Relaxed structures from a DFT study of the gas-phase protolysis Rh(C2H4)2Cp + N2H4 → Rh(NH2NH)(C2H4)2 + CpH

They can include metastable forms and fragments. Learned potentials proposed many of the starting structures.

A free molecule (4 C, 11 H, 2 N and 1 Rh atoms, singlet), relaxed in ωB97X-D3(BJ):
18
pbc="F F F"
Rh 0.054 -0.253 0.183
C 1.792 -0.546 -0.985
H 1.512 -0.972 -1.956
H 2.51 -1.134 -0.406
C 1.626 0.821 -0.735
H 1.255 1.483 -1.525
H 2.229 1.313 0.036
C -0.706 1.686 0.715
H -1.235 1.581 1.669
H 0.062 2.464 0.699
C -1.307 1.237 -0.467
H -2.312 0.799 -0.439
H -1.022 1.652 -1.439
N 0.072 -2.176 0.737
H -0.115 -2.778 -0.063
N -1.159 -1.612 1.143
H -1.996 -1.953 0.682
H -1.26 -1.613 2.15

The products' complex (9 C, 17 H, 2 N and 1 Rh atoms, singlet), relaxed in ωB97X-D3(BJ):
29
pbc="F F F"
Rh -0.326 0.551 -0.013
C -0.804 0.809 -2.088
H -1.728 0.297 -2.374
H 0.079 0.537 -2.673
C -0.842 2.057 -1.439
H 0 2.747 -1.558
H -1.805 2.528 -1.212
C -1.964 1.083 1.285
H -2.158 2.154 1.177
H -1.735 0.747 2.301
C -2.429 0.182 0.328
H -3.012 0.538 -0.525
H -2.595 -0.867 0.591
C -0.111 -1.608 -0.187
H -1.038 -2.004 -0.604
C 0.063 -1.265 1.177
H -0.717 -1.323 1.94
C 1.486 -1.484 1.518
H 1.916 -1.299 2.507
C 2.165 -1.924 0.439
H 3.236 -2.135 0.394
C 1.22 -2.109 -0.727
H 1.14 -3.182 -0.982
N 1.359 1.602 0.778
H 1.847 1.206 1.573
H 1.433 2.609 0.73
N 1.587 0.978 -0.458
H 2.178 0.174 -0.253
H 1.555 -1.596 -1.645
